Relaxed structures: F-43m AlP(100) on R-3m RbNdS2(10-14)

10 cells of AlP(100) on 4 of RbNdS2(10-14), with [02-1] along [4-40-1]; the film is strained by +4.7% and −2.9% in the plane and −0.6% along its normal. The learned potential PET-MAD placed the film on the substrate, for up to three pairs of terminations. DFT then relaxed up to 6 Å on each side of the interface, with the rest of the substrate held and the rest of the film rigid, and the same atoms of each slab alone.

The interface (70 Al, 24 Nd, 70 P, 24 Rb and 48 S atoms), relaxed in r2SCAN+rVV10:
236
Lattice="8.3916 9.0447 0 -8.3916 9.0447 0 0 0 51.84" pbc="T T F"
S 0.003 1.717 6.804
Rb -6.288 8.158 6.815
Rb -2.093 8.158 6.815
Rb 2.103 8.158 6.815
Rb 6.299 8.158 6.815
S -4.193 10.762 6.804
S 0.003 10.762 6.804
S 4.198 10.762 6.804
Nd -2.098 3.547 7.115
Nd 2.098 3.547 7.115
Nd -2.098 12.592 7.115
Nd 2.098 12.592 7.115
S -4.194 5.561 7.165
S 0.001 5.561 7.165
S 4.197 5.561 7.165
S 0.001 14.605 7.165
S -2.098 3.72 9.919
S 2.098 3.72 9.919
S -2.098 12.765 9.919
S 2.098 12.765 9.919
Nd -4.197 5.734 10.047
Nd -0.001 5.734 10.047
Nd 4.195 5.734 10.047
Nd -0.001 14.779 10.047
Rb 0.002 1.155 10.068
Rb -4.194 10.2 10.068
Rb 0.002 10.2 10.068
Rb 4.197 10.2 10.068
S -6.295 7.674 10.244
S -2.099 7.674 10.244
S 2.097 7.674 10.244
S 6.293 7.674 10.244
S -4.196 5.791 12.986
S 0 5.791 12.986
S 4.196 5.791 12.986
S 0 14.835 12.986
Rb -2.098 3.205 13.192
Rb 2.098 3.205 13.192
Nd -6.294 7.728 13.192
Nd -2.098 7.728 13.192
Nd 2.098 7.728 13.192
Nd 6.294 7.728 13.192
Rb -2.098 12.25 13.192
Rb 2.098 12.25 13.192
S 0 0.62 13.398
S -4.196 9.665 13.398
S 0 9.665 13.398
S 4.196 9.665 13.398
S -6.294 7.737 16.055
S -2.098 7.737 16.055
S 2.098 7.737 16.055
S 6.294 7.737 16.055
Nd 0 0.629 16.261
Rb -4.196 5.152 16.261
Rb 0 5.152 16.261
Rb 4.196 5.152 16.261
Nd -4.196 9.674 16.261
Nd 0 9.674 16.261
Nd 4.196 9.674 16.261
Rb 0 14.196 16.261
S -2.098 2.567 16.466
S 2.098 2.567 16.466
S -2.098 11.611 16.466
S 2.098 11.611 16.466
S 0.027 9.697 19.128
S 4.212 9.702 19.139
S 0.007 0.623 19.153
S -4.187 9.673 19.152
Nd -2.057 2.553 19.329
Rb -2.049 7.137 19.283
Nd -2.106 11.587 19.305
Nd 2.121 11.601 19.328
Nd 2.104 2.569 19.368
Rb 2.133 7.124 19.355
Rb 6.264 7.125 19.358
Rb -6.278 7.167 19.376
S 0.022 4.522 19.488
S -4.177 4.56 19.507
S -4.178 13.539 19.533
S 0.019 13.594 19.543
S -2.037 11.611 22.132
S 2.16 11.794 22.119
S 2.076 2.646 22.188
S -2.067 2.665 22.177
Nd -4.027 4.558 22.23
Nd 4.205 4.589 22.342
Nd 0.05 4.687 22.302
Nd -0.111 13.49 22.268
S -2.123 6.521 22.42
S -2.01 15.418 22.52
S 2.181 6.45 22.598
Rb 0.06 9.058 22.58
Rb -0.023 0.106 22.693
Rb 4.153 9.123 22.688
Rb -4.133 9.22 22.724
S 2.168 15.356 23.4
P -5.12 6.936 25.126
P 1.532 10.622 25.239
P -3.512 12.427 25.203
P -0.841 4.779 25.251
P 6.239 8.709 25.262
Al 0.159 3.645 26.897
Al 4.007 4.598 26.874
Al -1.026 6.32 26.854
Al 1.915 9.185 26.907
Al 5.678 10.052 26.94
Al -3.156 11.021 26.894
Al 0.673 11.792 26.918
Al -1.547 16.399 26.904
Al -4.85 5.571 26.996
Al -6.056 8.061 26.964
P 2.082 4.157 28.147
P 0.431 7.753 28.066
P -4.605 9.578 28.058
P -1.247 2.32 28.21
P -2.895 5.99 28.202
P 5.436 5.957 28.158
P 3.792 9.578 28.25
P -1.246 11.37 28.195
P 2.074 13.213 28.154
P 0.377 16.781 28.185
Al -5.447 11.377 29.449
Al -0.383 0.526 29.521
Al -2.088 4.152 29.507
Al 1.273 5.98 29.477
Al 4.609 7.748 29.538
Al -3.78 7.797 29.456
Al -0.442 9.533 29.492
Al 2.954 11.416 29.515
Al -2.058 13.209 29.508
Al 1.259 15.01 29.501
P 1.294 1.446 30.889
P -0.402 5.066 30.885
P -5.442 6.877 30.88
P 2.927 6.859 30.905
P -2.109 8.667 30.897
P 6.309 8.67 30.896
P 1.253 10.475 30.87
P -3.773 12.292 30.866
P 4.63 12.304 30.903
P -0.404 14.107 30.912
Al 0.431 3.251 32.218
Al -4.604 5.06 32.218
Al 3.788 5.06 32.218
Al -1.247 6.869 32.218
Al -6.282 8.678 32.218
Al 2.11 8.678 32.218
Al -2.925 10.487 32.218
Al 5.466 10.487 32.218
Al 0.431 12.296 32.218
Al -1.247 15.914 32.218
P -1.247 2.346 33.609
P 2.109 4.155 33.609
P -2.926 5.964 33.609
P 5.466 5.964 33.609
P 0.431 7.773 33.609
P -4.604 9.582 33.609
P 3.788 9.582 33.609
P -1.247 11.391 33.609
P 2.109 13.2 33.609
P 0.431 16.818 33.609
Al -0.408 0.538 34.934
Al -2.086 4.156 34.934
Al 1.271 5.965 34.934
Al -3.764 7.773 34.934
Al 4.627 7.773 34.934
Al -0.408 9.582 34.934
Al -5.443 11.391 34.934
Al 2.949 11.391 34.934
Al -2.086 13.2 34.934
Al 1.271 15.009 34.934
P 1.27 1.442 36.324
P -0.408 5.06 36.324
P -5.443 6.869 36.324
P 2.949 6.869 36.324
P -2.086 8.678 36.324
P 6.305 8.678 36.324
P 1.27 10.487 36.324
P -3.765 12.296 36.324
P 4.627 12.296 36.324
P -0.408 14.105 36.324
Al 0.431 3.251 37.649
Al -4.604 5.06 37.649
Al 3.788 5.06 37.649
Al -1.247 6.869 37.649
Al -6.282 8.678 37.649
Al 2.11 8.678 37.649
Al -2.925 10.487 37.649
Al 5.466 10.487 37.649
Al 0.431 12.296 37.649
Al -1.247 15.914 37.649
P -1.248 2.347 39.018
P 2.11 4.156 39.049
P -2.926 5.965 39.049
P 5.465 5.965 39.018
P 0.43 7.774 39.018
P -4.605 9.582 39.018
P 3.788 9.583 39.049
P -1.247 11.392 39.049
P 2.108 13.2 39.018
P 0.431 16.818 39.049
Al -0.411 0.569 40.349
Al 1.268 5.996 40.349
Al -3.767 7.805 40.349
Al 2.946 11.423 40.349
Al -2.089 13.232 40.349
Al -2.083 4.125 40.352
Al 4.631 7.743 40.352
Al -0.404 9.552 40.352
Al -5.439 11.361 40.352
Al 1.274 14.979 40.352
P -0.409 5.063 41.724
P -5.444 6.872 41.724
P 6.304 8.681 41.724
P 1.269 10.49 41.724
P -3.766 12.299 41.724
P 1.266 1.445 41.779
P 2.944 6.872 41.779
P -2.091 8.681 41.779
P 4.623 12.299 41.779
P -0.412 14.107 41.779
Al 0.848 3.476 42.985
Al 3.362 4.838 42.98
Al -4.187 5.285 42.985
Al -1.673 6.647 42.98
Al -6.708 8.456 42.98
Al 2.527 8.903 42.985
Al 5.04 10.264 42.98
Al -2.508 10.711 42.985
Al 0.005 12.073 42.98
Al -0.83 16.138 42.985
P 2.111 4.153 44.684
P -2.924 5.962 44.684
P 3.789 9.58 44.684
P -1.246 11.389 44.684
P 0.433 16.816 44.684

The strained slab of F-43m AlP(100) alone (70 Al and 70 P atoms), relaxed in r2SCAN+rVV10:
140
Lattice="8.3916 9.0447 0 -8.3916 9.0447 0 0 0 33.6" pbc="T T F"
P -0.348 5.123 7.066
P -5.384 6.931 7.067
P 6.364 8.741 7.066
P 1.329 10.549 7.066
P -3.705 12.359 7.066
Al 0.291 3.809 8.718
Al 4.089 4.646 8.72
Al -4.744 5.618 8.719
Al -0.946 6.454 8.72
Al -5.981 8.263 8.721
Al 1.969 9.235 8.718
Al 5.767 10.073 8.72
Al -3.066 11.045 8.719
Al 0.732 11.881 8.72
Al -1.388 16.472 8.719
P -1.165 2.417 9.973
P 5.548 6.035 9.973
P 0.513 7.843 9.973
P -4.521 9.652 9.974
P 2.191 13.27 9.973
P 2.189 4.23 10.052
P -2.846 6.039 10.052
P 3.867 9.657 10.052
P -1.168 11.466 10.052
P 0.51 16.892 10.052
Al -0.309 0.632 11.355
Al -2.023 4.206 11.351
Al 1.369 6.059 11.355
Al 4.69 7.824 11.351
Al -3.666 7.868 11.355
Al -0.344 9.633 11.351
Al -5.38 11.442 11.351
Al 3.048 11.486 11.354
Al -1.987 13.295 11.355
Al 1.334 15.059 11.351
P -0.327 5.131 12.73
P -5.362 6.94 12.73
P 6.387 8.749 12.73
P 1.352 10.558 12.73
P -3.683 12.367 12.73
P 1.353 1.514 12.76
P 3.031 6.941 12.76
P -2.003 8.75 12.76
P 4.71 12.368 12.76
P -0.325 14.177 12.76
Al 0.515 3.324 14.065
Al -4.52 5.132 14.065
Al 3.872 5.132 14.065
Al -1.163 6.941 14.065
Al -6.198 8.75 14.065
Al 2.194 8.75 14.065
Al -2.841 10.559 14.065
Al 5.55 10.559 14.065
Al 0.515 12.368 14.065
Al -1.163 15.986 14.065
P -1.163 2.419 15.455
P 2.193 4.228 15.455
P -2.842 6.037 15.455
P 5.55 6.037 15.455
P 0.515 7.846 15.455
P -4.52 9.655 15.455
P 3.872 9.655 15.455
P -1.163 11.464 15.455
P 2.193 13.273 15.455
P 0.515 16.89 15.455
Al -0.324 0.61 16.78
Al -2.002 4.228 16.78
Al 1.355 6.037 16.78
Al -3.68 7.846 16.78
Al 4.711 7.846 16.78
Al -0.324 9.655 16.78
Al -5.359 11.464 16.78
Al 3.033 11.464 16.78
Al -2.002 13.273 16.78
Al 1.354 15.082 16.78
P 1.354 1.514 18.17
P -0.324 5.132 18.17
P -5.359 6.941 18.17
P 3.032 6.941 18.17
P -2.002 8.75 18.17
P 6.389 8.75 18.17
P 1.354 10.559 18.17
P -3.681 12.368 18.17
P 4.711 12.368 18.17
P -0.324 14.177 18.17
Al 0.515 3.324 19.495
Al -4.52 5.132 19.495
Al 3.872 5.132 19.495
Al -1.163 6.941 19.495
Al -6.198 8.75 19.495
Al 2.194 8.75 19.495
Al -2.841 10.559 19.495
Al 5.55 10.559 19.495
Al 0.515 12.368 19.495
Al -1.163 15.986 19.495
P -1.164 2.419 20.865
P 2.193 4.228 20.896
P -2.842 6.037 20.896
P 5.549 6.037 20.865
P 0.514 7.846 20.865
P -4.521 9.655 20.865
P 3.872 9.655 20.896
P -1.163 11.464 20.896
P 2.192 13.273 20.865
P 0.515 16.891 20.896
Al -0.327 0.641 22.195
Al -1.999 4.198 22.198
Al 1.351 6.068 22.195
Al 4.715 7.816 22.198
Al -3.684 7.877 22.195
Al -0.32 9.625 22.198
Al -5.355 11.434 22.198
Al 3.03 11.495 22.195
Al -2.005 13.304 22.195
Al 1.358 15.052 22.198
P 1.35 1.517 23.626
P -0.325 5.135 23.57
P -5.36 6.944 23.57
P 3.028 6.944 23.626
P -2.007 8.753 23.626
P 6.388 8.753 23.57
P 1.353 10.562 23.57
P -3.682 12.371 23.57
P 4.707 12.371 23.626
P -0.329 14.18 23.626
Al 0.932 3.548 24.831
Al 3.446 4.91 24.827
Al -4.103 5.357 24.831
Al -1.589 6.719 24.827
Al -6.624 8.528 24.827
Al 2.611 8.975 24.831
Al 5.124 10.337 24.827
Al -2.424 10.784 24.831
Al 0.089 12.146 24.827
Al -0.746 16.211 24.831
P 2.195 4.226 26.531
P -2.84 6.034 26.531
P 3.873 9.652 26.531
P -1.162 11.461 26.531
P 0.517 16.888 26.531
